Relaxed structures from a DFT study of interstitial F next to interstitial F in Si (Fd-3m)

They can include metastable forms, forms that only their symmetry keeps from distorting, and reference structures, such as a clean host or a free molecule. Many lattices were held, and may come from another functional. Learned potentials proposed many of the starting structures, and made any amorphous part.

A supercell with the defect (2 F and 64 Si atoms), relaxed in r2SCAN:
66
Lattice="10.8884 0 0 0 0 10.8885 0 -10.8885 0" pbc="T T T"
Si 6.152 -4.801 0.645
Si 8.973 -2.109 0.556
Si 0.687 -10.219 0.691
Si 6.164 -10.221 0.659
Si 3.427 -7.507 0.723
Si 8.857 -7.495 0.671
Si 0.715 -4.786 0.677
Si 3.415 -2.028 0.674
Si 7.712 -0.694 1.814
Si 10.229 -8.835 2.04
Si 7.492 -6.152 2.038
Si 4.811 -3.412 1.967
Si 10.248 -3.428 2.024
Si 4.778 -8.9 2.073
Si 2.084 -6.108 2.062
Si 2.038 -0.697 2.055
Si 6.417 -2.114 3.11
Si 3.332 -10.2 3.449
Si 8.867 -10.219 3.363
Si 0.687 -7.464 3.4
Si 6.12 -7.502 3.411
Si 8.882 -4.799 3.377
Si 3.431 -4.712 3.411
Si 0.675 -2.055 3.415
F 5.93 -0.51 3.626
F 4.956 -2.212 4.541
Si 7.556 -3.41 4.717
Si 7.457 -8.899 4.755
Si 2.007 -8.812 4.789
Si 4.768 -6.108 4.755
Si 10.202 -6.147 4.766
Si 2.021 -3.392 4.804
Si 10.213 -0.667 4.752
Si 4.471 -0.607 5.058
Si 0.64 -10.182 6.142
Si 3.397 -7.459 6.129
Si 8.805 -7.503 6.104
Si 0.659 -4.776 6.127
Si 6.111 -4.71 6.093
Si 8.85 -2.025 6.111
Si 6.077 -10.198 6.2
Si 3.176 -2.029 6.353
Si 7.462 -6.104 7.443
Si 4.736 -8.809 7.522
Si 10.174 -8.825 7.489
Si 2.032 -6.116 7.496
Si 4.725 -3.39 7.507
Si 10.202 -3.392 7.476
Si 7.473 -0.694 7.492
Si 1.916 -0.613 7.61
Si 8.839 -10.216 8.843
Si 6.127 -7.462 8.84
Si 8.849 -4.784 8.811
Si 3.384 -10.182 8.885
Si 0.676 -7.49 8.854
Si 3.402 -4.778 8.868
Si 0.648 -2.054 8.878
Si 6.115 -2.055 8.853
Si 2.039 -8.827 10.244
Si 7.486 -8.833 10.187
Si 4.762 -6.148 10.215
Si 10.213 -6.121 10.201
Si 2.05 -3.395 10.211
Si 7.505 -3.428 10.17
Si 4.774 -0.668 10.201
Si 10.24 -0.668 10.177

A supercell with the defect (2 F and 64 Si atoms), relaxed in HSE06:
66
Lattice="10.8884 0 0 0 0 10.8885 0 -10.8885 0" pbc="T T T"
Si 6.152 -4.799 0.646
Si 8.972 -2.108 0.556
Si 0.686 -10.218 0.69
Si 6.163 -10.22 0.66
Si 3.426 -7.506 0.723
Si 8.856 -7.495 0.671
Si 0.715 -4.786 0.678
Si 3.414 -2.028 0.674
Si 7.711 -0.693 1.816
Si 10.229 -8.834 2.04
Si 7.492 -6.151 2.037
Si 4.81 -3.411 1.969
Si 10.248 -3.428 2.023
Si 4.777 -8.899 2.072
Si 2.084 -6.108 2.062
Si 2.037 -0.696 2.054
Si 6.417 -2.114 3.111
Si 3.332 -10.2 3.449
Si 8.867 -10.219 3.364
Si 0.687 -7.464 3.4
Si 6.119 -7.502 3.41
Si 8.882 -4.799 3.377
Si 3.431 -4.712 3.413
Si 0.675 -2.055 3.414
F 5.925 -0.513 3.615
F 4.968 -2.207 4.555
Si 7.557 -3.411 4.717
Si 7.457 -8.898 4.754
Si 2.006 -8.812 4.789
Si 4.769 -6.109 4.756
Si 10.202 -6.147 4.766
Si 2.021 -3.391 4.802
Si 10.213 -0.667 4.752
Si 4.472 -0.607 5.057
Si 0.64 -10.183 6.142
Si 3.396 -7.46 6.129
Si 8.804 -7.503 6.104
Si 0.659 -4.776 6.126
Si 6.111 -4.712 6.095
Si 8.851 -2.026 6.112
Si 6.078 -10.198 6.198
Si 3.176 -2.029 6.35
Si 7.462 -6.104 7.443
Si 4.736 -8.811 7.521
Si 10.174 -8.825 7.488
Si 2.032 -6.116 7.495
Si 4.724 -3.39 7.506
Si 10.202 -3.393 7.476
Si 7.474 -0.694 7.493
Si 1.916 -0.614 7.61
Si 8.838 -10.215 8.844
Si 6.126 -7.463 8.84
Si 8.849 -4.785 8.812
Si 3.383 -10.183 8.885
Si 0.675 -7.49 8.853
Si 3.403 -4.778 8.867
Si 0.648 -2.055 8.879
Si 6.114 -2.055 8.853
Si 2.039 -8.826 10.243
Si 7.486 -8.833 10.187
Si 4.762 -6.148 10.215
Si 10.213 -6.121 10.201
Si 2.05 -3.396 10.211
Si 7.504 -3.428 10.169
Si 4.774 -0.668 10.201
Si 10.24 -0.668 10.176

A supercell with the defect (2 F and 64 Si atoms), relaxed in PBEsol:
66
Lattice="10.8884 0 0 0 0 10.8885 0 -10.8885 0" pbc="T T T"
Si 6.153 -4.805 0.645
Si 8.971 -2.113 0.557
Si 0.685 -10.221 0.691
Si 6.163 -10.219 0.661
Si 3.427 -7.508 0.725
Si 8.857 -7.496 0.67
Si 0.717 -4.786 0.676
Si 3.414 -2.025 0.672
Si 7.711 -0.689 1.817
Si 10.228 -8.836 2.039
Si 7.491 -6.156 2.039
Si 4.807 -3.415 1.964
Si 10.248 -3.43 2.025
Si 4.775 -8.901 2.072
Si 2.086 -6.107 2.063
Si 2.037 -0.699 2.055
Si 6.414 -2.122 3.112
Si 3.327 -10.196 3.447
Si 8.866 -10.219 3.365
Si 0.686 -7.461 3.397
Si 6.118 -7.504 3.412
Si 8.884 -4.804 3.376
Si 3.431 -4.71 3.411
Si 0.674 -2.056 3.415
F 5.907 -0.486 3.621
F 4.982 -2.236 4.546
Si 7.562 -3.415 4.719
Si 7.457 -8.9 4.755
Si 2.004 -8.807 4.79
Si 4.77 -6.107 4.755
Si 10.203 -6.149 4.77
Si 2.023 -3.391 4.802
Si 10.214 -0.666 4.751
Si 4.475 -0.6 5.054
Si 0.64 -10.18 6.142
Si 3.398 -7.455 6.127
Si 8.802 -7.503 6.104
Si 0.66 -4.775 6.127
Si 6.113 -4.709 6.093
Si 8.851 -2.023 6.111
Si 6.081 -10.196 6.203
Si 3.178 -2.032 6.35
Si 7.461 -6.102 7.441
Si 4.735 -8.806 7.522
Si 10.171 -8.824 7.49
Si 2.031 -6.115 7.496
Si 4.725 -3.391 7.505
Si 10.203 -3.39 7.475
Si 7.474 -0.697 7.494
Si 1.916 -0.609 7.61
Si 8.838 -10.218 8.845
Si 6.129 -7.46 8.84
Si 8.85 -4.785 8.81
Si 3.385 -10.18 8.885
Si 0.675 -7.49 8.853
Si 3.403 -4.778 8.867
Si 0.649 -2.055 8.877
Si 6.113 -2.056 8.854
Si 2.038 -8.826 10.245
Si 7.486 -8.833 10.187
Si 4.76 -6.15 10.215
Si 10.213 -6.12 10.202
Si 2.051 -3.393 10.21
Si 7.503 -3.431 10.17
Si 4.775 -0.666 10.2
Si 10.239 -0.667 10.178

A supercell with the defect (2 F and 64 Si atoms), relaxed in RPBE:
66
Lattice="10.8884 0 0 0 0 10.8885 0 -10.8885 0" pbc="T T T"
Si 6.153 -4.805 0.644
Si 8.976 -2.115 0.552
Si 0.687 -10.22 0.692
Si 6.164 -10.217 0.657
Si 3.426 -7.508 0.725
Si 8.858 -7.496 0.67
Si 0.717 -4.786 0.677
Si 3.416 -2.026 0.674
Si 7.722 -0.684 1.805
Si 10.231 -8.833 2.039
Si 7.491 -6.155 2.038
Si 4.809 -3.416 1.964
Si 10.249 -3.431 2.025
Si 4.776 -8.9 2.073
Si 2.085 -6.107 2.062
Si 2.038 -0.698 2.056
Si 6.431 -2.124 3.094
Si 3.327 -10.195 3.45
Si 8.869 -10.216 3.363
Si 0.687 -7.46 3.398
Si 6.119 -7.503 3.411
Si 8.885 -4.804 3.376
Si 3.431 -4.712 3.411
Si 0.675 -2.056 3.415
F 5.92 -0.488 3.604
F 4.968 -2.234 4.562
Si 7.561 -3.415 4.717
Si 7.458 -8.899 4.755
Si 2.004 -8.806 4.791
Si 10.202 -6.15 4.769
Si 4.769 -6.107 4.755
Si 2.019 -3.395 4.803
Si 10.214 -0.666 4.751
Si 4.457 -0.598 5.073
Si 0.64 -10.18 6.141
Si 3.397 -7.456 6.128
Si 8.803 -7.503 6.104
Si 0.657 -4.777 6.127
Si 6.113 -4.71 6.094
Si 8.85 -2.024 6.11
Si 6.079 -10.195 6.202
Si 3.167 -2.038 6.361
Si 7.462 -6.103 7.441
Si 4.735 -8.806 7.522
Si 10.171 -8.824 7.49
Si 2.031 -6.115 7.497
Si 4.725 -3.394 7.509
Si 10.201 -3.39 7.475
Si 7.472 -0.696 7.492
Si 1.912 -0.607 7.615
Si 8.837 -10.217 8.843
Si 6.129 -7.459 8.839
Si 8.85 -4.785 8.81
Si 3.385 -10.18 8.886
Si 0.675 -7.491 8.854
Si 3.402 -4.779 8.869
Si 0.648 -2.057 8.879
Si 6.114 -2.056 8.854
Si 2.038 -8.826 10.245
Si 7.486 -8.831 10.185
Si 4.76 -6.151 10.216
Si 10.213 -6.12 10.201
Si 2.051 -3.394 10.212
Si 7.503 -3.431 10.169
Si 4.775 -0.667 10.201
Si 10.24 -0.666 10.176
